Relaxed structures from a DFT study of Sn on P's site at the coherent twin boundary on (111) in InP (F-43m); a rotation twin

They can include metastable forms, forms that only their symmetry keeps from distorting, and reference structures, such as a clean host or a free molecule. Many lattices were held, and may come from another functional. Learned potentials proposed many of the starting structures, and made any amorphous part.

A periodic cell with the fault and a point defect at one site (120 In, 119 P and 1 Sn atoms, charge -1), relaxed in r2SCAN:
240
Lattice="12.6145 -7.283 0 0 14.566 0 0 0 34.3467" pbc="T T T"
In 6.303 -3.64 -0.003
In 8.406 0.002 -0.003
In 10.516 3.643 -0.003
In -0.001 7.279 -0.003
In 4.205 7.279 -0.003
In 8.413 7.285 -0.003
P 10.487 -3.628 2.531
P 0.001 0 2.548
P 4.205 0 2.548
P 2.103 3.641 2.548
P 6.332 3.655 2.531
P 2.102 10.895 2.531
P 6.301 -3.638 2.567
P 8.403 0.003 2.567
P 10.519 3.645 2.567
P 0 7.275 2.567
P 4.205 7.275 2.567
P 8.417 7.286 2.567
In 8.406 -4.85 3.428
In 12.589 -4.841 3.38
In 6.299 -1.209 3.436
In 10.506 -1.213 3.428
In 4.231 2.442 3.381
In 8.414 2.433 3.427
In 2.103 6.059 3.437
In 6.315 6.07 3.427
In 10.522 6.074 3.436
In 0.003 9.704 3.428
In 4.202 9.704 3.428
In 2.103 13.322 3.38
P 12.592 -4.841 5.926
P 4.229 2.441 5.927
P 2.103 13.325 5.927
P 8.409 -4.85 5.996
P 6.296 -1.206 6.008
P 10.508 -1.216 5.996
P 8.412 2.433 5.996
P 2.104 6.055 6.008
P 6.314 6.068 5.996
P 10.526 6.077 6.008
P 0.005 9.707 5.996
P 4.201 9.707 5.996
In 2.103 1.215 6.738
In 10.523 -6.053 6.868
In 8.401 -2.422 6.865
In 12.607 -2.444 6.868
In 6.298 1.23 6.868
In 10.513 1.214 6.856
In 4.215 4.839 6.868
In 8.421 4.861 6.865
In 2.103 8.485 6.865
In 6.308 8.497 6.856
In 0.02 12.139 6.868
In 4.187 12.14 6.868
P 8.392 -2.417 9.445
P 12.569 -2.384 9.448
Sn 2.104 1.214 9.443
P 6.371 1.233 9.448
P 10.514 1.213 9.435
P 12.601 4.792 9.448
P 4.253 4.9 9.448
P 8.43 4.866 9.445
P 2.104 8.476 9.445
P 6.309 8.497 9.435
P 10.453 8.517 9.448
P 4.22 12.076 9.448
In 12.521 -4.801 10.349
In 6.284 -1.199 10.284
In 10.481 -1.192 10.299
In 8.447 2.444 10.3
In 12.612 2.388 10.299
In 4.302 2.483 10.347
In 2.103 6.041 10.284
In 6.34 6.092 10.299
In 10.538 6.084 10.284
In 4.21 9.672 10.299
In 8.375 9.727 10.299
In 2.102 13.242 10.348
P 8.402 -4.845 12.882
P 12.573 -4.83 12.934
P 6.301 -1.209 12.869
P 10.5 -1.211 12.882
P 8.419 2.438 12.883
P 4.248 2.452 12.933
P 2.104 6.061 12.869
P 6.322 6.072 12.883
P 10.521 6.074 12.869
P 0.005 9.698 12.882
P 4.201 9.698 12.882
P 2.104 13.304 12.934
In 0.009 0.005 13.726
In 4.197 0.005 13.725
In 8.401 0.009 13.727
In 2.103 3.632 13.725
In 10.524 3.646 13.727
In -0.001 7.271 13.727
In 4.208 7.271 13.727
In 8.421 7.291 13.727
In 6.296 10.929 13.727
In 10.487 -3.626 13.777
In 6.333 3.656 13.777
In 2.103 10.895 13.777
P 6.301 -3.639 16.31
P 0 0 16.314
P 4.206 0 16.314
P 8.404 0.004 16.311
P 2.103 3.642 16.314
P 10.519 3.644 16.311
P -0.001 7.276 16.311
P 4.206 7.276 16.311
P 8.415 7.287 16.311
P 10.494 -3.631 16.351
P 6.326 3.652 16.351
P 2.103 10.903 16.351
In 10.515 -6.068 17.171
In 4.202 -2.425 17.171
In 8.392 -2.418 17.181
In 2.103 1.214 17.164
In 6.304 1.215 17.171
In 10.512 1.214 17.159
In 0.001 4.852 17.171
In 4.204 4.852 17.171
In 8.427 4.865 17.181
In 2.102 8.476 17.181
In 6.307 8.497 17.159
In 0.003 12.141 17.171
P 2.102 1.214 19.746
P 10.512 1.214 19.74
P 6.307 8.497 19.74
P 10.512 -6.07 19.751
P 4.205 -2.428 19.75
P 8.402 -2.423 19.758
P 6.307 1.213 19.751
P 0 4.856 19.75
P 4.205 4.856 19.751
P 8.417 4.86 19.758
P 2.102 8.488 19.757
P 0 12.138 19.751
In 8.408 -4.855 20.599
In 2.102 -1.214 20.6
In 6.302 -1.211 20.61
In 10.511 -1.213 20.599
In 0 2.427 20.6
In 4.204 2.427 20.6
In 8.411 2.428 20.599
In 2.102 6.063 20.61
In 6.308 6.07 20.599
In 10.517 6.072 20.61
In -0.001 9.709 20.599
In 4.205 9.709 20.599
P 8.408 -4.855 23.175
P 2.102 -1.215 23.177
P 6.305 -1.213 23.184
P 10.511 -1.214 23.175
P -0.001 2.427 23.177
P 4.205 2.428 23.177
P 8.41 2.428 23.175
P 2.102 6.067 23.184
P 6.307 6.069 23.175
P 10.513 6.07 23.184
P -0.001 9.71 23.175
P 4.204 9.71 23.175
In 10.511 -3.641 24.035
In 0.001 0.001 24.038
In 4.202 0.001 24.038
In 8.409 0.001 24.036
In 12.612 0 24.037
In 2.102 3.639 24.038
In 6.307 3.641 24.035
In 10.512 3.64 24.036
In 4.205 7.282 24.036
In 8.408 7.284 24.036
In 2.102 10.923 24.035
In 6.306 10.923 24.037
P 10.51 -3.641 26.617
P 0.001 0.001 26.617
P 4.202 0.001 26.617
P 8.409 0 26.617
P 12.613 -0.001 26.617
P 2.101 3.639 26.617
P 6.307 3.642 26.617
P 10.512 3.64 26.617
P 4.205 7.282 26.616
P 8.409 7.283 26.617
P 2.102 10.923 26.617
P 6.306 10.923 26.617
In 8.408 -4.855 27.474
In 12.613 -4.855 27.474
In 6.305 -1.214 27.468
In 10.511 -1.213 27.474
In 4.205 2.428 27.474
In 8.41 2.428 27.474
In 2.102 6.067 27.468
In 6.307 6.069 27.474
In 10.513 6.069 27.468
In -0.001 9.709 27.474
In 4.204 9.709 27.474
In 2.102 13.351 27.474
P 8.407 -4.855 30.045
P 12.613 -4.856 30.045
P 6.303 -1.212 30.038
P 10.509 -1.213 30.045
P 4.205 2.427 30.044
P 8.411 2.428 30.045
P 2.102 6.065 30.038
P 6.308 6.07 30.045
P 10.514 6.07 30.038
P -0.001 9.708 30.045
P 4.204 9.708 30.045
P 2.102 13.351 30.045
In 8.403 -2.425 30.899
In 12.613 -2.427 30.902
In 2.102 1.213 30.904
In 6.308 1.213 30.901
In 10.511 1.213 30.91
In 4.205 4.856 30.901
In 8.415 4.858 30.899
In 12.613 4.853 30.901
In 2.102 8.49 30.899
In 6.307 8.496 30.911
In 10.51 8.497 30.901
In 4.205 12.136 30.902
P 10.51 -6.068 33.47
P 8.396 -2.42 33.467
P 12.611 -2.428 33.47
P 2.102 1.214 33.473
P 6.309 1.215 33.47
P 10.512 1.214 33.482
P 4.207 4.856 33.47
P 8.422 4.862 33.467
P 2.102 8.481 33.467
P 6.307 8.496 33.482
P 0 12.135 33.47
P 4.203 12.135 33.47
In 10.499 -3.635 34.316
In 4.207 -0.002 34.331
In 2.102 3.644 34.331
In 6.319 3.648 34.316
In 12.612 7.281 34.33
In 2.102 10.909 34.316

A periodic cell with the fault and a point defect at one site (120 In, 119 P and 1 Sn atoms, charge -1), relaxed in r2SCAN:
240
Lattice="12.6145 -7.283 0 0 14.566 0 0 0 34.3467" pbc="T T T"
In 0.006 0.004 0
In 8.404 0.004 0.001
In 4.206 7.277 0.001
P 4.205 -0.031 2.5
P 2.075 3.658 2.5
P 6.334 3.657 2.501
P 6.304 -3.64 2.563
P 10.515 -3.64 2.563
P 0.003 0.002 2.571
P 8.407 0.002 2.572
P 10.51 3.644 2.563
P 0 7.28 2.563
P 4.205 7.28 2.572
P 8.411 7.28 2.563
P 2.106 10.925 2.563
In 4.205 2.427 3.294
In 8.41 -4.855 3.414
In 2.112 -1.208 3.433
In 6.299 -1.208 3.434
In 10.511 -1.213 3.432
In 0.01 2.433 3.433
In 8.401 2.433 3.434
In 2.103 6.059 3.434
In 6.308 6.059 3.433
In 10.514 6.07 3.432
In 0 9.711 3.414
In 4.205 9.709 3.432
P 8.41 -4.855 5.985
P 12.552 -4.865 6.007
P 6.346 -1.263 6.007
P 10.526 -1.222 6.007
Sn 4.205 2.428 5.989
P 8.473 2.418 6.007
P 2.079 6.127 6.007
P 6.331 6.129 6.007
P 10.498 6.061 6.006
P 0 9.711 5.985
P 4.205 9.726 6.007
P 2.063 13.303 6.006
In 8.436 -2.453 6.859
In 4.205 -2.407 6.862
In 2.007 1.159 6.898
In 6.403 1.159 6.897
In 10.549 1.204 6.859
In 0.018 4.845 6.862
In 8.391 4.844 6.862
In 12.588 4.83 6.859
In 4.206 4.966 6.897
In 2.093 8.532 6.859
In 6.317 8.533 6.86
In 10.476 8.486 6.859
P 8.417 -2.433 9.45
P 10.52 1.21 9.449
P 12.607 4.85 9.449
P 2.102 8.506 9.45
P 6.308 8.506 9.45
P 10.504 8.493 9.449
P 4.205 -2.418 9.454
P 2.066 1.193 9.492
P 6.344 1.193 9.491
P 0.009 4.85 9.454
P 4.205 4.897 9.491
P 8.401 4.85 9.454
In 4.205 2.428 10.244
In 8.41 -4.856 10.306
In 12.601 -4.858 10.322
In 6.316 -1.224 10.322
In 10.519 -1.218 10.297
In 8.423 2.425 10.322
In 2.099 6.082 10.322
In 6.311 6.082 10.322
In 10.504 6.065 10.297
In 0 9.711 10.306
In 4.205 9.719 10.297
In 2.093 13.342 10.322
P 4.205 2.428 12.847
P 8.41 -4.855 12.887
P 12.606 -4.85 12.899
P 6.308 -1.224 12.899
P 10.511 -1.213 12.881
P 8.419 2.433 12.899
P 2.094 6.075 12.899
P 6.316 6.075 12.899
P 10.514 6.07 12.881
P 0 9.711 12.887
P 4.205 9.709 12.881
P 2.102 13.342 12.899
In 10.506 -3.636 13.745
In 0.001 0 13.735
In 4.205 0.009 13.725
In 8.409 0 13.735
In 12.607 0.003 13.744
In 2.11 3.637 13.725
In 6.3 3.637 13.725
In 10.518 3.647 13.745
In 4.205 7.282 13.735
In 8.418 7.286 13.745
In 2.104 10.917 13.745
In 6.306 10.916 13.744
P 10.509 -3.64 16.322
P 0 0 16.316
P 4.205 0.002 16.307
P 8.409 0 16.315
P 12.611 0.002 16.322
P 2.104 3.641 16.307
P 6.305 3.64 16.307
P 10.515 3.643 16.322
P 4.205 7.283 16.316
P 8.413 7.285 16.322
P 2.103 10.921 16.322
P 6.307 10.921 16.322
In 10.515 -6.068 17.172
In 4.205 -2.425 17.165
In 8.407 -2.426 17.172
In 2.104 1.215 17.165
In 6.306 1.215 17.165
In 10.509 1.215 17.172
In 0.003 4.854 17.165
In 4.205 4.854 17.165
In 8.407 4.854 17.165
In 2.103 8.494 17.172
In 6.306 8.494 17.172
In 0.002 12.14 17.172
P 10.513 -6.069 19.748
P 4.205 -2.426 19.742
P 8.409 -2.427 19.748
P 2.103 1.214 19.743
P 6.307 1.214 19.743
P 10.511 1.214 19.748
P 0.001 4.855 19.742
P 4.205 4.855 19.743
P 8.409 4.855 19.742
P 2.103 8.496 19.748
P 6.307 8.496 19.748
P 0.001 12.139 19.748
In 8.41 -4.855 20.6
In 2.104 -1.213 20.6
In 6.306 -1.213 20.6
In 10.513 -1.215 20.599
In 0.001 2.428 20.6
In 4.205 2.428 20.599
In 8.408 2.428 20.6
In 2.102 6.067 20.6
In 6.307 6.068 20.6
In 10.51 6.068 20.599
In 0 9.711 20.6
In 4.205 9.712 20.599
P 8.41 -4.855 23.173
P 2.104 -1.214 23.173
P 6.306 -1.214 23.173
P 10.513 -1.214 23.173
P 0 2.429 23.173
P 4.205 2.428 23.173
P 8.409 2.429 23.173
P 2.101 6.068 23.173
P 6.308 6.068 23.173
P 10.511 6.069 23.173
P 0 9.711 23.173
P 4.205 9.711 23.173
In 6.307 -3.642 24.035
In 10.511 -3.642 24.035
In 0.001 0 24.03
In 4.205 0.001 24.036
In 8.409 0.001 24.03
In 2.103 3.641 24.036
In 6.306 3.641 24.036
In 10.512 3.641 24.035
In 0 7.284 24.035
In 4.205 7.282 24.03
In 8.41 7.284 24.035
In 2.102 10.924 24.035
P 6.307 -3.643 26.613
P 10.511 -3.641 26.613
P 0.003 0.002 26.606
P 4.205 0.001 26.614
P 8.406 0.002 26.606
P 12.613 0.001 26.613
P 2.103 3.642 26.614
P 6.307 3.642 26.614
P 10.514 3.642 26.613
P 4.205 7.28 26.606
P 8.411 7.284 26.613
P 2.102 10.923 26.613
In 8.41 -4.855 27.476
In 2.102 -1.214 27.469
In 6.308 -1.214 27.469
In 10.507 -1.211 27.466
In -0.001 2.428 27.469
In 4.205 2.428 27.474
In 8.411 2.428 27.469
In 2.102 6.07 27.469
In 6.308 6.07 27.469
In 10.518 6.073 27.465
In 0 9.711 27.476
In 4.205 9.705 27.465
P 8.41 -4.855 30.047
P 12.613 -4.854 30.037
P 2.103 -1.215 30.037
P 6.307 -1.215 30.037
P 10.5 -1.207 30.032
P 4.205 2.428 30.043
P 8.411 2.429 30.037
P 2.101 6.07 30.037
P 6.309 6.07 30.037
P 10.524 6.076 30.033
P 0 9.711 30.047
P 4.205 9.697 30.032
In 10.515 -6.067 30.909
In 8.407 -2.426 30.909
In 12.603 -2.42 30.882
In 2.1 1.213 30.901
In 6.31 1.213 30.901
In 10.51 1.216 30.909
In 4.205 4.859 30.901
In 8.422 4.863 30.882
In 2.102 8.494 30.909
In 6.308 8.494 30.909
In 0.003 12.139 30.909
In 4.205 12.125 30.882
P 12.591 -2.413 33.443
P 8.434 4.87 33.443
P 4.205 12.111 33.443
P 10.517 -6.065 33.478
P 8.405 -2.425 33.479
P 2.103 1.214 33.466
P 6.307 1.214 33.466
P 10.508 1.217 33.479
P 4.205 4.855 33.467
P 2.103 8.491 33.479
P 6.308 8.491 33.479
P 0.006 12.141 33.478
In 10.51 -3.636 34.34
In 4.205 -0.031 34.298
In 12.61 0.001 34.34
In 10.516 3.647 34.34
In 2.076 3.657 34.298
In 6.335 3.658 34.298
In 8.416 7.284 34.34
In 2.106 10.92 34.34
In 6.305 10.92 34.34

A periodic cell with the fault and a point defect at one site (120 In, 119 P and 1 Sn atoms, charge -1), relaxed in r2SCAN:
240
Lattice="12.6145 -7.283 0 0 14.566 0 0 0 34.3467" pbc="T T T"
P 10.506 -3.638 2.556
P 0.002 0 2.56
P 4.206 0.001 2.558
P 8.409 0 2.56
P 12.608 0.003 2.556
P 2.104 3.64 2.558
P 6.307 3.64 2.558
P 10.519 3.645 2.556
P 4.205 7.282 2.56
P 8.417 7.286 2.556
P 2.103 10.916 2.556
P 6.307 10.916 2.556
In 8.41 -4.856 3.427
In 12.61 -4.85 3.411
In 6.306 -1.222 3.411
In 10.511 -1.213 3.427
In 4.206 2.427 3.431
In 8.416 2.432 3.411
In 2.095 6.071 3.411
In 6.315 6.071 3.411
In 10.515 6.07 3.427
In 0.001 9.71 3.427
In 4.206 9.708 3.427
In 2.105 13.344 3.411
P 8.41 -4.856 5.995
P 12.602 -4.848 5.974
P 6.308 -1.23 5.974
P 10.512 -1.214 5.995
P 4.206 2.427 5.995
P 8.424 2.435 5.975
P 2.09 6.076 5.974
P 6.321 6.077 5.974
P 10.513 6.069 5.996
P 0.001 9.71 5.996
P 4.205 9.709 5.996
P 2.103 13.336 5.974
In 2.081 1.201 6.822
In 6.331 1.201 6.823
In 4.206 4.881 6.823
In 10.513 -6.069 6.865
In 4.206 -2.427 6.864
In 8.41 -2.428 6.864
In 10.513 1.214 6.865
In 0.001 4.855 6.864
In 8.41 4.855 6.865
In 2.103 8.496 6.865
In 6.308 8.496 6.865
In 0.001 12.138 6.864
P 10.513 -6.068 9.44
P 4.205 -2.425 9.441
P 8.408 -2.427 9.439
P 2.075 1.198 9.378
P 6.334 1.198 9.379
P 10.511 1.214 9.44
P 0.003 4.854 9.441
P 4.205 4.885 9.379
P 8.407 4.854 9.441
P 2.103 8.495 9.44
P 6.307 8.495 9.44
P 0.002 12.139 9.44
In 4.204 2.427 10.182
In 8.41 -4.856 10.294
In 2.105 -1.204 10.306
In 6.306 -1.204 10.307
In 10.513 -1.215 10.3
In 0.01 2.424 10.306
In 8.4 2.424 10.306
In 2.111 6.062 10.307
In 6.299 6.062 10.307
In 10.512 6.068 10.3
In 0 9.71 10.294
In 4.205 9.711 10.3
P 8.41 -4.854 12.866
P 12.553 -4.843 12.879
P 6.326 -1.274 12.88
P 10.497 -1.205 12.874
Sn 4.205 2.43 12.879
P 8.471 2.44 12.88
P 2.061 6.115 12.88
P 6.35 6.117 12.88
P 10.527 6.078 12.874
P 0.001 9.711 12.866
P 4.205 9.692 12.874
P 2.083 13.292 12.879
In 10.478 -3.627 13.731
In 0.019 0.011 13.722
In 8.39 0.01 13.722
In 12.585 0.023 13.73
In 10.546 3.655 13.73
In 4.205 7.26 13.723
In 8.44 7.307 13.73
In 2.098 10.887 13.73
In 6.311 10.887 13.73
In 4.204 -0.111 13.774
In 2.004 3.697 13.775
In 6.405 3.699 13.775
P 10.504 -3.631 16.315
P 0.006 0.004 16.306
P 8.404 0.003 16.306
P 12.601 0.002 16.315
P 10.52 3.652 16.314
P 4.205 7.276 16.306
P 8.423 7.285 16.315
P 2.107 10.912 16.315
P 6.302 10.912 16.314
P 4.205 -0.049 16.362
P 2.06 3.666 16.362
P 6.35 3.666 16.362
In 10.52 -6.061 17.161
In 8.398 -2.425 17.161
In 12.59 -2.414 17.21
In 2.111 1.219 17.157
In 6.298 1.219 17.156
In 10.503 1.222 17.161
In 4.205 4.845 17.156
In 8.434 4.87 17.21
In 2.099 8.485 17.162
In 6.31 8.486 17.162
In 0.011 12.141 17.161
In 4.204 12.11 17.209
P 10.517 -6.065 19.745
P 8.404 -2.426 19.745
P 2.102 1.213 19.745
P 6.308 1.213 19.745
P 10.507 1.218 19.745
P 4.205 4.856 19.745
P 2.101 8.49 19.745
P 6.309 8.49 19.745
P 0.006 12.14 19.745
P 12.597 -2.417 19.784
P 8.428 4.866 19.784
P 4.205 12.117 19.783
In 8.41 -4.856 20.594
In 2.105 -1.212 20.603
In 6.305 -1.211 20.603
In 10.495 -1.204 20.615
In 0.003 2.428 20.603
In 4.205 2.427 20.595
In 8.406 2.428 20.603
In 2.104 6.065 20.603
In 6.306 6.066 20.603
In 10.529 6.079 20.615
In 0 9.71 20.593
In 4.205 9.691 20.614
P 8.41 -4.856 23.174
P 2.102 -1.214 23.182
P 6.308 -1.214 23.182
P 10.505 -1.21 23.19
P 0 2.427 23.182
P 4.205 2.427 23.176
P 8.41 2.427 23.182
P 2.103 6.069 23.182
P 6.307 6.069 23.182
P 10.519 6.073 23.19
P 0 9.71 23.174
P 4.205 9.702 23.19
In 6.308 -3.643 24.036
In 10.511 -3.642 24.036
In 0.005 0.002 24.047
In 4.205 0 24.036
In 8.404 0.002 24.048
In 2.103 3.641 24.036
In 6.306 3.641 24.036
In 10.513 3.641 24.036
In -0.001 7.283 24.036
In 4.205 7.277 24.048
In 8.41 7.283 24.036
In 2.102 10.923 24.036
P 6.308 -3.642 26.62
P 10.512 -3.642 26.62
P 0.002 0.001 26.628
P 4.205 0 26.619
P 8.409 0 26.629
P 2.103 3.641 26.62
P 6.307 3.641 26.62
P 10.513 3.641 26.62
P 0 7.283 26.62
P 4.205 7.281 26.629
P 8.41 7.283 26.62
P 2.102 10.924 26.619
In 8.41 -4.856 27.474
In 2.105 -1.215 27.475
In 6.306 -1.215 27.475
In 10.513 -1.214 27.474
In 0.001 2.429 27.475
In 4.206 2.427 27.474
In 8.41 2.429 27.476
In 2.101 6.067 27.475
In 6.31 6.067 27.476
In 10.512 6.069 27.474
In 0.001 9.71 27.474
In 4.205 9.711 27.474
P 8.41 -4.856 30.048
P 2.104 -1.215 30.048
P 6.306 -1.215 30.048
P 10.513 -1.215 30.048
P 0.001 2.428 30.048
P 4.205 2.427 30.048
P 8.41 2.428 30.049
P 2.102 6.068 30.048
P 6.309 6.067 30.049
P 10.512 6.068 30.048
P 0 9.71 30.048
P 4.205 9.711 30.048
In 10.513 -6.069 30.903
In 4.205 -2.429 30.907
In 8.41 -2.428 30.903
In 2.103 1.213 30.905
In 6.308 1.213 30.905
In 10.512 1.214 30.904
In 0 4.855 30.907
In 4.205 4.855 30.905
In 8.411 4.855 30.907
In 2.103 8.496 30.903
In 6.308 8.495 30.903
In 0.001 12.138 30.903
P 10.514 -6.068 33.475
P 4.205 -2.429 33.479
P 8.408 -2.427 33.475
P 2.103 1.213 33.476
P 6.308 1.213 33.476
P 10.511 1.215 33.475
P 0 4.855 33.478
P 4.205 4.855 33.476
P 8.411 4.855 33.479
P 2.103 8.494 33.475
P 6.308 8.494 33.475
P 0.003 12.138 33.475
In 10.51 -3.64 34.334
In 0.001 -0.001 34.337
In 4.205 0 34.336
In 8.41 0 34.337
In 12.612 0.001 34.334
In 2.104 3.641 34.336
In 6.307 3.641 34.336
In 10.516 3.643 34.334
In 4.205 7.282 34.337
In 8.414 7.284 34.334
In 2.103 10.92 34.334
In 6.308 10.92 34.334

A periodic cell with the fault and a point defect at one site (120 In, 119 P and 1 Sn atoms, charge -1), relaxed in r2SCAN:
240
Lattice="12.6145 -7.283 0 0 14.566 0 0 0 34.3467" pbc="T T T"
In 10.514 -3.652 0
In 4.196 0.005 0
In 2.102 3.631 0
In 10.522 3.648 0
In 8.42 7.288 0.001
In 2.095 10.932 0.001
P 6.322 -3.649 2.569
P 10.492 -3.583 2.574
Sn 0.001 0.002 2.567
P 4.267 -0.011 2.574
P 8.41 0 2.557
P 6.293 3.634 2.569
P 10.472 3.594 2.574
P 2.124 3.701 2.574
P 0 7.3 2.569
P 4.205 7.284 2.557
P 8.348 7.272 2.575
P 2.143 10.878 2.574
In 8.428 -4.865 3.42
In 6.342 -1.226 3.423
In 10.507 -1.178 3.423
In 4.188 2.418 3.419
In 8.382 2.405 3.423
In 2.109 6.106 3.423
In 6.273 6.056 3.423
In 0.001 9.731 3.419
In 4.234 9.689 3.423
In 2.199 -1.268 3.465
In 0.001 2.539 3.466
In 10.417 6.014 3.465
P 8.415 -4.858 6.002
P 6.316 -1.224 6.007
P 10.517 -1.201 6.007
P 4.201 2.425 6.002
P 8.397 2.426 6.007
P 2.098 6.082 6.007
P 6.299 6.059 6.007
P 0.001 9.716 6.002
P 4.218 9.709 6.007
P 2.146 -1.238 6.051
P 0.001 2.478 6.052
P 10.47 6.045 6.051
In 10.522 -6.074 6.85
In 2.094 1.209 6.85
In 4.23 -2.441 6.905
In 8.422 -2.428 6.86
In 6.302 1.205 6.86
In 10.508 1.225 6.859
In 8.386 4.842 6.905
In 0.001 4.885 6.905
In 4.194 4.855 6.86
In 2.108 8.508 6.859
In 6.314 8.488 6.86
In 0.001 12.15 6.85
P 10.514 -6.07 9.445
P 8.416 -2.429 9.45
P 2.101 1.213 9.445
P 6.303 1.209 9.45
P 10.51 1.22 9.449
P 4.199 4.854 9.45
P 2.105 8.503 9.45
P 6.312 8.492 9.45
P 0 12.14 9.445
P 4.22 -2.436 9.485
P 8.395 4.847 9.485
P 0 4.873 9.485
In 8.415 -4.858 10.299
In 2.103 -1.214 10.295
In 6.319 -1.214 10.312
In 10.507 -1.203 10.312
In 0 2.429 10.294
In 4.2 2.425 10.299
In 8.403 2.418 10.312
In 2.108 6.08 10.312
In 6.295 6.069 10.312
In 10.512 6.069 10.295
In 0 9.716 10.299
In 4.211 9.701 10.312
P 8.41 -4.855 12.878
P 2.102 -1.213 12.876
P 6.312 -1.212 12.889
P 10.509 -1.211 12.889
P 0 2.427 12.876
P 4.205 2.428 12.878
P 8.409 2.423 12.889
P 2.106 6.072 12.889
P 6.303 6.071 12.889
P 10.513 6.069 12.876
P 0 9.711 12.878
P 4.206 9.706 12.889
In 6.308 -3.642 13.734
In 10.513 -3.643 13.731
In 0 0 13.731
In 4.203 0 13.731
In 8.41 0 13.749
In 2.101 3.64 13.731
In 6.306 3.641 13.734
In 10.513 3.643 13.731
In 0 7.284 13.734
In 4.205 7.283 13.749
In 8.411 7.283 13.731
In 2.102 10.926 13.731
P 6.308 -3.642 16.311
P 10.512 -3.642 16.309
P 0 0 16.309
P 4.204 0 16.309
P 8.41 0 16.322
P 2.102 3.641 16.309
P 6.307 3.641 16.311
P 10.512 3.642 16.309
P 0 7.283 16.311
P 4.205 7.283 16.322
P 8.41 7.283 16.309
P 2.102 10.925 16.309
In 10.512 -6.07 17.165
In 4.204 -2.428 17.165
In 8.41 -2.43 17.168
In 2.102 1.213 17.165
In 6.304 1.214 17.168
In 10.514 1.216 17.168
In 0 4.855 17.165
In 4.204 4.852 17.168
In 8.41 4.855 17.165
In 2.1 8.499 17.168
In 6.31 8.497 17.168
In 0 12.139 17.165
P 10.512 -6.069 19.74
P 4.205 -2.428 19.74
P 8.41 -2.429 19.741
P 2.103 1.214 19.74
P 6.306 1.215 19.741
P 10.513 1.215 19.741
P 0 4.855 19.74
P 4.205 4.854 19.741
P 8.41 4.855 19.74
P 2.101 8.498 19.741
P 6.309 8.498 19.741
P 0 12.138 19.74
In 8.411 -4.856 20.601
In 2.102 -1.214 20.597
In 6.308 -1.213 20.596
In 10.511 -1.214 20.596
In 0 2.427 20.598
In 4.204 2.427 20.601
In 8.41 2.427 20.596
In 2.103 6.069 20.596
In 6.307 6.07 20.596
In 10.512 6.069 20.597
In 0 9.712 20.601
In 4.204 9.71 20.596
P 8.409 -4.855 23.171
P 2.103 -1.214 23.168
P 6.309 -1.212 23.166
P 10.51 -1.214 23.166
P 0 2.428 23.168
P 4.206 2.428 23.171
P 8.411 2.426 23.166
P 2.105 6.069 23.166
P 6.306 6.071 23.166
P 10.512 6.069 23.168
P 0 9.709 23.171
P 4.204 9.708 23.166
In 6.303 -3.639 24.028
In 10.512 -3.64 24.032
In 0 0 24.034
In 4.206 -0.001 24.032
In 8.41 0 24.037
In 2.102 3.643 24.032
In 6.312 3.644 24.028
In 10.511 3.641 24.032
In 0 7.278 24.028
In 4.205 7.283 24.037
In 8.409 7.282 24.032
In 2.104 10.924 24.032
P 6.296 -3.634 26.602
P 10.511 -3.641 26.607
P 0.001 0.001 26.61
P 4.207 0.002 26.606
P 8.41 0 26.614
P 2.105 3.642 26.607
P 6.32 3.649 26.602
P 10.513 3.64 26.607
P 0.001 7.27 26.602
P 4.205 7.283 26.614
P 8.409 7.285 26.606
P 2.103 10.923 26.607
In 8.398 -4.848 27.451
In 2.105 -1.215 27.468
In 6.306 -1.211 27.476
In 10.512 -1.216 27.477
In 0.001 2.431 27.468
In 4.217 2.435 27.451
In 8.414 2.428 27.476
In 2.104 6.067 27.477
In 6.31 6.072 27.476
In 10.511 6.068 27.468
In 0.001 9.697 27.451
In 4.202 9.711 27.477
P 8.387 -4.842 30.012
P 2.103 -1.213 30.033
P 6.304 -1.21 30.046
P 10.512 -1.219 30.046
P 0.001 2.428 30.033
P 4.229 2.441 30.012
P 8.415 2.43 30.046
P 2.104 6.065 30.046
P 6.312 6.073 30.046
P 10.513 6.07 30.032
P 0.001 9.685 30.012
P 4.201 9.713 30.046
In 10.487 -6.054 30.867
In 4.2 -2.424 30.912
In 8.405 -2.427 30.908
In 2.129 1.229 30.867
In 6.311 1.218 30.908
In 10.515 1.21 30.908
In 0.001 4.849 30.912
In 4.211 4.856 30.908
In 8.416 4.859 30.912
In 2.101 8.493 30.908
In 6.305 8.501 30.908
In 0.001 12.109 30.867
P 10.487 -6.054 33.416
P 2.129 1.229 33.416
P 0.001 12.109 33.416
P 4.203 -2.426 33.483
P 8.411 -2.43 33.478
P 6.306 1.215 33.477
P 10.514 1.216 33.477
P 0.001 4.852 33.483
P 4.205 4.854 33.477
P 8.413 4.858 33.483
P 2.101 8.499 33.478
P 6.31 8.498 33.477
In 0.001 0.001 34.216
In 6.306 -3.64 34.342
In 8.41 0 34.331
In 6.31 3.643 34.342
In 0.001 7.282 34.342
In 4.205 7.283 34.331
